Relaxed structures from a DFT study of these cases:
- the reaction [C6H6N]* + MoO2Cl2 → Cl* + [C6H6N]MoO2Cl at a full inhibitor layer of aniline (bound by aniline + OH* → C6H6N* + H2O; 2.7 per nm²), less one molecule per cell, on amorphous TiO2 with 4.1 OH per nm²
- MoO2Cl2 adsorbed on a full inhibitor layer of aniline (bound by aniline + OH* → C6H6N* + H2O; 2.7 per nm²), less one molecule per cell, on amorphous TiO2 with 4.1 OH per nm²
- the reaction O-H* + MoO2Cl2 → O-MoO2Cl* + HCl at a full inhibitor layer of aniline (bound by aniline + OH* → C6H6N* + H2O; 2.7 per nm²), less one molecule per cell, on amorphous TiO2 with 4.1 OH per nm²
- the reaction O-H* + MoO2Cl2 → O-MoO2Cl* + HCl at a full inhibitor layer of aniline (bound by aniline + OH* → C6H6N* + H2O; 2.7 per nm²) on amorphous TiO2 with 4.1 OH per nm²
- MoO2Cl2 adsorbed on a full inhibitor layer of aniline (bound by aniline + OH* → C6H6N* + H2O; 2.7 per nm²) on amorphous TiO2 with 4.1 OH per nm²
- the reaction [C6H6N]* + MoO2Cl2 → Cl* + [C6H6N]MoO2Cl at a full inhibitor layer of aniline (bound by aniline + OH* → C6H6N* + H2O; 2.7 per nm²) on amorphous TiO2 with 4.1 OH per nm²

They can include metastable forms and reference structures, such as a clean host or a free molecule. Learned potentials proposed many of the starting structures, and made any amorphous part.

A slab (C12ClH15N2O72Ti36), relaxed in r2SCAN+rVV10 with the first 47 atoms held:
138
Lattice="13 0 0 -6.5 11.2583 0 0 0 27.5" pbc="T T F"
O 7.145 3.862 6
O -3.152 5.491 6.403
O 4.19 3.112 6.476
O 3.922 0.177 6.751
Ti 8.773 4.061 6.781
O -2.293 8.465 6.923
O 9.6 2.466 7.042
Ti 5.65 3.967 7.069
Ti -2.344 6.75 7.476
Ti 3.905 1.723 7.724
O 5.365 5.664 7.66
Ti -2.189 10.043 7.885
O -0.652 6.258 7.987
Ti 9.406 1.253 8.396
O 8.118 4.448 8.43
O 4.618 8.38 8.356
O 4.009 11.092 8.418
O 5.609 2.754 8.466
O 7.615 0.843 8.588
O 2.293 1.978 8.579
O -0.467 9.516 8.633
O -3.709 9.711 8.83
Ti 5.281 6.845 9.042
O 4.681 0.531 9.054
O -3.212 6.684 9.059
O 7.301 7.459 9.077
O 1.489 4.777 9.332
O 6.505 10.214 9.357
Ti 4.756 9.804 9.48
Ti 6.247 1.338 9.596
Ti 8.244 5.801 9.605
Ti 0.101 5.889 9.558
Ti -5.105 9.102 9.731
O 9.809 2.031 9.945
O 3.756 6.204 9.909
Ti 1.299 1.832 10.098
Ti 0.307 9.35 10.187
O 2.165 9.78 10.227
O -0.526 1.768 10.281
O 6.402 5.481 10.282
O 0.693 7.411 10.531
Ti 2.87 4.807 10.566
O -1.097 5.112 10.661
O 4.293 3.589 10.766
O 5.373 8.192 10.752
O -0.17 11.157 10.923
O 1.778 0.325 10.963
O 6.783 2.571 11.059
Ti 10.99 1.421 11.196
O 8.901 5.04 11.157
O 1.806 3.087 11.335
O -1.377 8.979 11.296
O 4.382 10.727 11.267
Ti 5.808 4.258 11.439
O -4.383 8.734 11.417
Ti -2.455 4.952 11.836
Ti 2.664 10.15 11.96
O 10.707 3.049 12.142
O 1.961 5.531 12.096
O 8.757 0.73 12.157
O 4.695 5.602 12.348
Ti 1.516 7.303 12.292
O 3.124 8.145 12.349
Ti -2.851 8.572 12.329
Ti 5.059 7.517 12.374
O 0.928 9.363 12.434
O -2.434 6.765 12.534
Ti -0.751 10.427 12.617
Ti 2.14 0.066 12.732
Ti 7.436 1.856 12.68
O -2.699 10.583 12.749
O 6.803 6.99 12.982
O 11.934 1.174 13.121
Ti 1.85 3.384 13.209
O 6.336 3.883 13.298
O 6.228 0.758 13.453
O 2.103 1.632 13.564
O 5.433 8.948 13.558
O -5.614 10.299 13.555
O -2.247 4.742 13.781
Ti -1.465 2.997 13.87
O 0.231 3.722 13.912
O 0.489 6.893 13.855
H 0.242 5.959 13.965
Ti 7.301 8.322 14.044
O -1.13 9.178 14.027
O 3.486 10.513 14.018
Ti 5.444 10.807 13.984
O 8.362 2.602 14.124
O -3.783 8.178 14.062
O 3.252 3.999 14.185
Ti 4.757 4.955 14.174
Ti -2.925 6.431 14.429
O 4.291 6.674 14.613
H 7.044 0.355 15.014
Ti 7.482 4.168 15.043
O 8.531 5.617 15.012
Ti -0.349 8.232 15.288
O 10.735 2.44 15.366
O 1.421 8.826 15.351
O -1.602 6.83 15.527
O 7.834 0.328 15.583
O 5.877 4.709 15.645
Ti 2.689 10.052 15.608
O 6.722 7.955 15.73
Ti 9.026 1.867 15.796
N 5.995 11.082 15.815
Ti 4.973 7.518 16.105
C 0.665 0.523 16.226
H -4.569 10.031 16.202
H 5.979 10.157 16.249
O 4.016 9.018 16.357
C -4.616 11.104 16.355
C 0.621 1.891 16.497
H -0.33 2.405 16.476
O 8.131 3.2 16.531
C 3.04 0.542 16.685
O 9.831 0.35 16.787
H 10.811 0.335 16.788
C 1.78 2.581 16.829
H -2.527 11.257 16.773
C 2.996 1.914 16.905
H 1.727 3.643 17.041
H 3.898 2.46 17.156
H 2.245 7.436 17.309
Cl -0.862 9.217 17.259
N 4.683 6.419 17.637
H 5.475 5.822 17.862
C 2.288 6.598 17.995
C 3.523 5.985 18.262
H 0.192 6.649 18.409
C 1.131 6.149 18.616
C 3.554 4.91 19.164
H 4.502 4.428 19.381
C 1.173 5.083 19.509
C 2.392 4.469 19.777
H 0.268 4.737 19.991
H 2.439 3.635 20.466

A molecule (C6ClH6MoNO2), relaxed in r2SCAN+rVV10:
17
C6ClH6MoNO2
N 1.362 0.683 -0.477
C 0.232 -0.115 -0.288
C -0.046 -1.147 -1.191
C -1.163 -1.947 -1.009
C -2.017 -1.728 0.066
C -1.74 -0.703 0.963
C -0.622 0.098 0.799
H 1.914 0.389 -1.276
H 0.615 -1.313 -2.034
H -1.368 -2.743 -1.714
H -2.888 -2.354 0.205
H -2.397 -0.527 1.806
H -0.413 0.893 1.506
Mo 1.938 2.333 0.369
O 0.567 3.22 0.802
O 2.888 3.157 -0.756
Cl 3.137 1.805 2.229

A slab (C18ClH20MoN3O74Ti36), relaxed in r2SCAN+rVV10 with the first 47 atoms held:
153
Lattice="13 0 0 -6.5 11.2583 0 0 0 27.5" pbc="T T F"
O 7.145 3.862 6
O -3.152 5.491 6.403
O 4.19 3.112 6.476
O 3.922 0.177 6.751
Ti 8.773 4.061 6.781
O -2.293 8.465 6.923
O 9.6 2.466 7.042
Ti 5.65 3.967 7.069
Ti -2.344 6.75 7.476
Ti 3.905 1.723 7.724
O 5.365 5.664 7.66
Ti -2.189 10.043 7.885
O -0.652 6.258 7.987
Ti 9.406 1.253 8.396
O 8.118 4.448 8.43
O 4.618 8.38 8.356
O 4.009 11.092 8.418
O 5.609 2.754 8.466
O 7.615 0.843 8.588
O 2.293 1.978 8.579
O -0.467 9.516 8.633
O -3.709 9.711 8.83
Ti 5.281 6.845 9.042
O 4.681 0.531 9.054
O -3.212 6.684 9.059
O 7.301 7.459 9.077
O 1.489 4.777 9.332
O 6.505 10.214 9.357
Ti 4.756 9.804 9.48
Ti 6.247 1.338 9.596
Ti 8.244 5.801 9.605
Ti 0.101 5.889 9.558
Ti -5.105 9.102 9.731
O 9.809 2.031 9.945
O 3.756 6.204 9.909
Ti 1.299 1.832 10.098
Ti 0.307 9.35 10.187
O 2.165 9.78 10.227
O -0.526 1.768 10.281
O 6.402 5.481 10.282
O 0.693 7.411 10.531
Ti 2.87 4.807 10.566
O -1.097 5.112 10.661
O 4.293 3.589 10.766
O 5.373 8.192 10.752
O -0.17 11.157 10.923
O 1.778 0.325 10.963
O 6.786 2.57 11.082
Ti 10.989 1.434 11.202
O 8.902 5.031 11.153
O 1.815 3.085 11.331
O -1.396 8.987 11.271
O 4.39 10.737 11.275
Ti 5.809 4.254 11.442
O -4.386 8.762 11.426
Ti -2.452 4.952 11.836
Ti 2.67 10.128 11.962
O 8.771 0.738 12.139
O 1.951 5.512 12.107
O 10.7 3.053 12.168
O 4.657 5.586 12.325
Ti 1.504 7.294 12.295
O 3.11 8.129 12.31
Ti -2.842 8.582 12.345
Ti 5.052 7.511 12.36
O 0.921 9.349 12.437
O -2.455 6.765 12.526
Ti -0.757 10.401 12.624
Ti 2.121 0.065 12.735
Ti 7.466 1.826 12.675
O -2.712 10.636 12.711
O 6.764 6.965 12.992
O 11.932 1.204 13.143
Ti 1.873 3.396 13.197
O 6.288 3.9 13.34
O 6.254 0.738 13.474
O 5.431 8.946 13.51
O 2.112 1.644 13.574
O -5.601 10.313 13.63
O -2.188 4.762 13.782
Ti -1.433 3.025 13.896
O 0.268 3.718 13.934
O 0.533 6.914 13.901
O -1.268 9.13 13.923
O 3.433 10.437 13.917
Ti 5.415 10.798 13.93
H 0.3 5.978 14.022
Ti 4.715 4.994 14.137
O -3.834 8.143 14.058
Ti 7.258 8.311 14.062
O 8.342 2.557 14.182
O 3.254 3.972 14.235
Ti -2.958 6.425 14.42
O 4.146 6.702 14.538
H 5.814 1.565 14.791
O 8.525 5.516 14.926
Ti 7.363 4.175 15.102
Ti -0.43 8.277 15.28
O 1.289 9.021 15.385
H 0.771 1.773 15.487
O 10.825 2.505 15.454
O -1.666 6.87 15.544
O 5.796 2.212 15.553
O 5.872 5.091 15.624
Ti 2.782 9.949 15.568
O 6.666 7.897 15.719
Ti 9.109 2.031 15.81
N 5.649 10.951 15.79
Ti 4.954 7.287 16.092
H 5.373 10.048 16.186
O 8.887 0.316 16.349
H -3.448 9.023 16.305
O 3.975 8.811 16.372
C 0.474 1.597 16.512
O 8.141 3.315 16.584
O 3.595 0.706 16.695
H 2.069 6.933 16.7
C 12.656 0.504 16.802
N -0.882 9.122 16.96
Mo 4.821 1.779 17.1
H 1.566 3.267 17.294
C -3.267 8.939 17.37
H -0.049 9.445 17.445
C 0.938 2.415 17.528
O 4.112 3.188 17.69
N 4.461 6.322 17.673
C 2.043 6.535 17.709
C -1.948 9.004 17.841
H -0.096 6.62 17.866
H 7.666 8.792 17.87
C 12.346 0.215 18.139
H 5.18 5.72 18.065
C 3.249 6.168 18.329
C -4.324 8.827 18.259
C 0.832 6.354 18.362
H 5.217 10.618 18.367
Cl 6.16 0.911 18.701
C 0.623 2.131 18.854
C -0.167 1.025 19.153
C -1.726 8.96 19.228
H 0.999 2.768 19.644
C 3.193 5.606 19.614
C 0.789 5.809 19.641
C -4.096 8.782 19.63
H -0.708 9.001 19.601
H 4.116 5.301 20.096
H -0.161 5.666 20.14
C -2.79 8.85 20.108
H -0.408 0.79 20.183
C 1.979 5.437 20.258
H -4.927 8.703 20.32
H -2.597 8.813 21.174
H 1.963 5.004 21.252

A slab (C18Cl2H21MoN3O74Ti36), relaxed in r2SCAN+rVV10 with the first 47 atoms held:
155
Lattice="13 0 0 -6.5 11.2583 0 0 0 27.5" pbc="T T F"
O 7.145 3.862 6
O -3.152 5.491 6.403
O 4.19 3.112 6.476
O 3.922 0.177 6.751
Ti 8.773 4.061 6.781
O -2.293 8.465 6.923
O 9.6 2.466 7.042
Ti 5.65 3.967 7.069
Ti -2.344 6.75 7.476
Ti 3.905 1.723 7.724
O 5.365 5.664 7.66
Ti -2.189 10.043 7.885
O -0.652 6.258 7.987
Ti 9.406 1.253 8.396
O 8.118 4.448 8.43
O 4.618 8.38 8.356
O 4.009 11.092 8.418
O 5.609 2.754 8.466
O 7.615 0.843 8.588
O 2.293 1.978 8.579
O -0.467 9.516 8.633
O -3.709 9.711 8.83
Ti 5.281 6.845 9.042
O 4.681 0.531 9.054
O -3.212 6.684 9.059
O 7.301 7.459 9.077
O 1.489 4.777 9.332
O 6.505 10.214 9.357
Ti 4.756 9.804 9.48
Ti 6.247 1.338 9.596
Ti 8.244 5.801 9.605
Ti 0.101 5.889 9.558
Ti -5.105 9.102 9.731
O 9.809 2.031 9.945
O 3.756 6.204 9.909
Ti 1.299 1.832 10.098
Ti 0.307 9.35 10.187
O 2.165 9.78 10.227
O -0.526 1.768 10.281
O 6.402 5.481 10.282
O 0.693 7.411 10.531
Ti 2.87 4.807 10.566
O -1.097 5.112 10.661
O 4.293 3.589 10.766
O 5.373 8.192 10.752
O -0.17 11.157 10.923
O 1.778 0.325 10.963
O 6.78 2.58 11.095
Ti 10.991 1.428 11.2
O 8.914 5.045 11.158
O 1.801 3.09 11.335
O -1.382 8.974 11.273
O 4.389 10.738 11.269
Ti 5.798 4.265 11.449
O -4.398 8.717 11.418
Ti -2.443 4.949 11.845
Ti 2.677 10.11 11.96
O 1.941 5.504 12.11
O 8.788 0.706 12.179
O 10.702 3.05 12.173
O 4.635 5.582 12.324
Ti 1.501 7.301 12.298
O 3.117 8.125 12.326
Ti -2.848 8.571 12.318
Ti 5.063 7.509 12.362
O 0.938 9.343 12.438
O -2.418 6.761 12.531
Ti -0.76 10.395 12.635
Ti 2.166 0.121 12.735
Ti 7.462 1.81 12.671
O -2.711 10.587 12.712
O 6.778 6.955 12.972
O 11.954 1.198 13.128
Ti 1.876 3.457 13.208
O 6.254 3.942 13.376
O 5.495 9.005 13.395
O 6.238 0.736 13.456
O 2.236 1.711 13.555
O -5.547 10.372 13.622
O -2.174 4.758 13.804
Ti -1.465 2.996 13.908
O 0.525 6.918 13.884
Ti 5.455 10.807 13.933
O 0.27 3.66 13.975
H 0.292 5.985 14.016
O -3.796 8.153 14.037
Ti 7.288 8.342 13.991
O -1.164 9.163 13.973
O 3.483 10.413 14.018
O 8.328 2.644 14.103
Ti 4.743 5.033 14.153
O 3.205 4.121 14.296
Ti -2.917 6.443 14.421
O 4.336 6.793 14.525
H 7.099 0.328 14.874
O 8.562 5.57 14.998
Ti 7.422 4.216 15.055
H 1.056 1.574 15.416
O 10.708 2.405 15.387
Ti -0.376 8.287 15.351
O 7.872 0.309 15.473
O 1.41 8.871 15.51
O -1.665 6.915 15.567
O 6.649 7.956 15.611
Ti 2.74 10.025 15.642
O 5.874 4.994 15.696
Ti 8.975 1.874 15.777
N 5.781 10.904 15.783
Ti 4.968 7.362 16.178
H 5.41 10.037 16.184
H -3.404 8.743 16.284
C 0.769 1.433 16.449
O 4.024 8.861 16.429
O 8.033 3.183 16.5
H 1.298 4.967 16.531
H 3.499 5.043 16.624
C -0.135 0.418 16.772
O 9.655 0.335 16.904
N -0.88 9.335 16.89
H 2.076 2.945 17.187
N 3.695 5.866 17.186
H 10.543 0.427 17.283
C 1.272 5.72 17.313
C -3.259 9.077 17.302
H -0.059 9.749 17.323
C 1.341 2.197 17.448
H -0.843 5.561 17.602
C 2.465 6.312 17.738
C -1.977 9.465 17.72
H 7.694 8.808 17.835
C 0.066 6.054 17.919
Cl 4.681 3.213 18.031
O 5.778 7 17.973
C 12.561 0.181 18.124
C -4.33 9.132 18.178
H 5.419 10.603 18.39
Mo 5.327 5.385 18.587
C 2.417 7.309 18.716
C 1.011 1.99 18.785
C 0.029 7.009 18.926
H 3.33 7.792 19.041
C -1.822 9.963 19.025
C 0.119 0.977 19.115
Cl 7.416 4.673 19.135
C 1.207 7.648 19.302
H -0.91 7.271 19.397
H -0.839 10.282 19.356
C -4.159 9.593 19.48
H 1.465 2.598 19.557
C -2.902 10.023 19.891
O 4.576 5.641 20.049
H 1.187 8.406 20.076
H -0.126 0.785 20.152
H -4.999 9.63 20.162
H -2.758 10.404 20.896

A slab (C18Cl2H21MoN3O74Ti36), relaxed in r2SCAN+rVV10 with the first 47 atoms held:
155
Lattice="13 0 0 -6.5 11.2583 0 0 0 27.5" pbc="T T F"
O 7.145 3.862 6
O -3.152 5.491 6.403
O 4.19 3.112 6.476
O 3.922 0.177 6.751
Ti 8.773 4.061 6.781
O -2.293 8.465 6.923
O 9.6 2.466 7.042
Ti 5.65 3.967 7.069
Ti -2.344 6.75 7.476
Ti 3.905 1.723 7.724
O 5.365 5.664 7.66
Ti -2.189 10.043 7.885
O -0.652 6.258 7.987
Ti 9.406 1.253 8.396
O 8.118 4.448 8.43
O 4.618 8.38 8.356
O 4.009 11.092 8.418
O 5.609 2.754 8.466
O 7.615 0.843 8.588
O 2.293 1.978 8.579
O -0.467 9.516 8.633
O -3.709 9.711 8.83
Ti 5.281 6.845 9.042
O 4.681 0.531 9.054
O -3.212 6.684 9.059
O 7.301 7.459 9.077
O 1.489 4.777 9.332
O 6.505 10.214 9.357
Ti 4.756 9.804 9.48
Ti 6.247 1.338 9.596
Ti 8.244 5.801 9.605
Ti 0.101 5.889 9.558
Ti -5.105 9.102 9.731
O 9.809 2.031 9.945
O 3.756 6.204 9.909
Ti 1.299 1.832 10.098
Ti 0.307 9.35 10.187
O 2.165 9.78 10.227
O -0.526 1.768 10.281
O 6.402 5.481 10.282
O 0.693 7.411 10.531
Ti 2.87 4.807 10.566
O -1.097 5.112 10.661
O 4.293 3.589 10.766
O 5.373 8.192 10.752
O -0.17 11.157 10.923
O 1.778 0.325 10.963
O 6.773 2.58 11.102
Ti 10.99 1.422 11.198
O 8.909 5.033 11.155
O -1.396 8.979 11.247
O 1.802 3.09 11.333
O 4.386 10.736 11.266
O -4.391 8.73 11.421
Ti 5.793 4.271 11.453
Ti -2.448 4.942 11.838
Ti 2.68 10.103 11.958
O 1.94 5.505 12.104
O 8.789 0.703 12.178
O 10.7 3.042 12.171
O 4.633 5.591 12.323
Ti 1.499 7.301 12.299
O 3.118 8.132 12.331
Ti -2.836 8.571 12.322
Ti 5.065 7.519 12.369
O 0.936 9.343 12.429
O -2.434 6.753 12.523
Ti -0.765 10.388 12.625
Ti 2.161 0.12 12.738
Ti 7.458 1.796 12.667
O -2.711 10.601 12.715
O 6.78 6.969 12.979
O 11.948 1.189 13.138
Ti 1.86 3.456 13.205
O 6.233 3.954 13.387
O 5.49 9.018 13.407
O 6.237 0.718 13.461
O 2.21 1.711 13.562
O -5.544 10.369 13.635
O -2.198 4.751 13.799
Ti -1.478 2.991 13.905
O 0.529 6.909 13.879
O -1.193 9.09 13.893
O 0.25 3.674 13.958
H 0.286 5.977 14
O -3.8 8.146 14.047
Ti 7.292 8.348 14.006
O 3.476 10.432 14.034
Ti 5.455 10.81 13.963
O 8.301 2.644 14.1
Ti 4.723 5.036 14.155
O 3.182 4.132 14.293
Ti -2.93 6.435 14.411
O 4.332 6.802 14.515
H 7.087 0.336 14.855
O 8.546 5.571 15
Ti 7.397 4.223 15.057
Ti -0.413 8.296 15.341
H 0.987 1.66 15.434
O 10.682 2.4 15.378
O 7.836 0.315 15.487
O 1.369 8.897 15.485
O -1.667 6.901 15.561
O 6.638 7.964 15.626
Ti 2.722 10.03 15.646
O 5.845 5.001 15.71
Ti 8.951 1.876 15.774
N 5.797 10.922 15.817
Ti 4.956 7.367 16.17
H 5.473 10.045 16.232
O 4.018 8.871 16.411
C 0.627 1.579 16.451
O 8.012 3.19 16.496
H 3.235 5.17 16.575
H 1.005 5.326 16.672
H -3.352 8.217 16.692
N -0.992 9.487 16.735
C -0.216 0.519 16.788
O 9.621 0.341 16.905
H -0.226 10.106 16.987
H 1.721 3.269 17.146
N 3.549 5.939 17.159
H 10.502 0.442 17.302
C 1.041 2.474 17.419
C 1.127 6.097 17.428
C -3.267 8.982 17.449
C -2.085 9.732 17.547
Cl 4.429 3.181 17.841
H -0.971 6.233 17.833
C 2.413 6.534 17.77
O 5.726 6.903 17.956
C 12.415 0.348 18.134
C 0.012 6.609 18.084
H 7.792 8.593 18.245
C -4.312 9.199 18.332
H 5.34 10.729 18.426
Mo 5.166 5.293 18.504
C -2.01 10.736 18.529
H 5.39 0.08 18.602
C 0.621 2.345 18.74
C 2.546 7.544 18.728
H 3.53 7.905 18.998
C -0.185 1.271 19.092
Cl 7.179 4.441 19.14
C 0.155 7.592 19.056
C -4.215 10.174 19.32
C 1.426 8.066 19.357
C -3.065 10.952 19.401
H 0.946 3.06 19.487
H -0.717 7.993 19.557
O 4.383 5.541 19.951
H -5.031 10.333 20.013
H -0.49 1.133 20.123
H 1.553 8.841 20.104
H 3.515 0.472 20.15

A slab (C18H21N3O72Ti36), relaxed in r2SCAN+rVV10 with the first 47 atoms held:
150
Lattice="13 0 0 -6.5 11.2583 0 0 0 30" pbc="T T F"
O 7.145 3.862 6
O -3.152 5.491 6.403
O 4.19 3.112 6.476
O 3.922 0.177 6.751
Ti 8.773 4.061 6.781
O -2.293 8.465 6.923
O 9.6 2.466 7.042
Ti 5.65 3.967 7.07
Ti -2.344 6.75 7.475
Ti 3.905 1.723 7.724
O 5.365 5.664 7.66
Ti -2.189 10.043 7.885
O -0.652 6.258 7.987
Ti 9.406 1.253 8.396
O 8.118 4.448 8.43
O 4.618 8.38 8.356
O 4.009 11.092 8.418
O 5.609 2.754 8.466
O 7.615 0.843 8.588
O 2.293 1.978 8.579
O -0.467 9.516 8.633
O -3.709 9.711 8.83
Ti 5.281 6.845 9.042
O 4.681 0.531 9.054
O -3.212 6.684 9.059
O 7.301 7.459 9.077
O 1.489 4.777 9.332
O 6.505 10.214 9.357
Ti 4.756 9.804 9.48
Ti 6.247 1.338 9.596
Ti 8.244 5.801 9.605
Ti 0.101 5.889 9.558
Ti -5.105 9.102 9.731
O 9.809 2.031 9.945
O 3.756 6.204 9.909
Ti 1.299 1.832 10.098
Ti 0.307 9.35 10.187
O 2.165 9.78 10.227
O -0.526 1.768 10.281
O 6.402 5.481 10.282
O 0.693 7.411 10.531
Ti 2.87 4.807 10.566
O -1.097 5.112 10.661
O 4.293 3.589 10.766
O 5.373 8.192 10.752
O -0.17 11.157 10.923
O 1.778 0.325 10.963
O 6.787 2.575 11.071
Ti 10.989 1.431 11.202
O 8.915 5.044 11.158
O 1.799 3.091 11.33
O -1.384 8.979 11.272
O 4.392 10.736 11.278
Ti 5.807 4.256 11.436
O -4.383 8.734 11.416
Ti -2.443 4.952 11.848
Ti 2.669 10.133 11.959
O 1.953 5.511 12.109
O 8.773 0.727 12.163
O 10.706 3.052 12.173
O 4.672 5.597 12.327
Ti 1.51 7.302 12.296
O 3.124 8.139 12.334
Ti -2.842 8.574 12.328
Ti 5.062 7.516 12.373
O 0.937 9.349 12.439
O -2.427 6.763 12.539
Ti -0.757 10.397 12.632
Ti 2.145 0.077 12.728
Ti 7.448 1.835 12.673
O -2.709 10.594 12.723
O 6.785 6.976 12.999
O 11.958 1.197 13.129
Ti 1.857 3.417 13.197
O 6.293 3.903 13.322
O 6.241 0.741 13.455
O 2.166 1.663 13.548
O 5.448 8.958 13.526
O -5.577 10.323 13.607
O -2.187 4.759 13.809
Ti -1.463 2.999 13.91
O 0.514 6.914 13.869
Ti 5.449 10.812 13.948
O 0.263 3.671 13.983
H 0.314 5.975 14.015
O -1.179 9.14 13.954
O 3.466 10.477 14.013
O 8.346 2.632 14.117
Ti 4.741 4.982 14.146
O -3.805 8.162 14.052
Ti 7.28 8.322 14.064
O 3.234 4.024 14.232
Ti -2.921 6.445 14.431
O 4.262 6.722 14.549
H 7.075 0.378 14.903
Ti 7.445 4.201 15.035
O 8.54 5.601 14.988
Ti -0.382 8.28 15.338
O 10.728 2.422 15.402
O 7.83 0.352 15.525
H 1.174 1.584 15.476
O 1.394 8.884 15.469
O 5.856 4.835 15.641
O -1.673 6.916 15.59
Ti 2.689 10.078 15.623
O 6.688 7.91 15.724
Ti 8.993 1.9 15.797
N 5.809 10.978 15.787
Ti 4.921 7.483 16.085
H 5.347 10.156 16.194
H -3.405 8.817 16.287
H 2.503 4.963 16.388
O 4.009 9.008 16.398
C 0.848 1.454 16.498
O 8.078 3.224 16.522
C -0.102 0.472 16.788
H 0.073 5.105 16.805
O 9.644 0.37 16.916
N -0.865 9.36 16.868
C 2.122 5.652 17.134
H 10.536 0.449 17.287
H 2.158 2.944 17.28
C -3.244 9.145 17.305
H -0.037 9.773 17.286
C 0.752 5.752 17.351
C 1.403 2.206 17.518
H 4.772 5.459 17.51
N 4.409 6.406 17.579
C -1.949 9.501 17.713
C 3.02 6.459 17.84
H 7.709 8.939 17.849
C 12.541 0.247 18.13
C -4.306 9.231 18.19
C 0.253 6.676 18.265
H -0.815 6.765 18.425
H 5.369 10.687 18.377
C 1.009 2.021 18.84
C 2.511 7.378 18.765
C 1.144 7.482 18.972
C -1.772 9.992 19.019
C 0.081 1.032 19.139
H 3.208 8.002 19.313
H -0.78 10.299 19.337
C -4.115 9.686 19.491
H 1.438 2.628 19.626
H 0.762 8.194 19.695
C -2.843 10.079 19.894
H -0.211 0.853 20.167
H -4.949 9.748 20.177
H -2.681 10.451 20.899
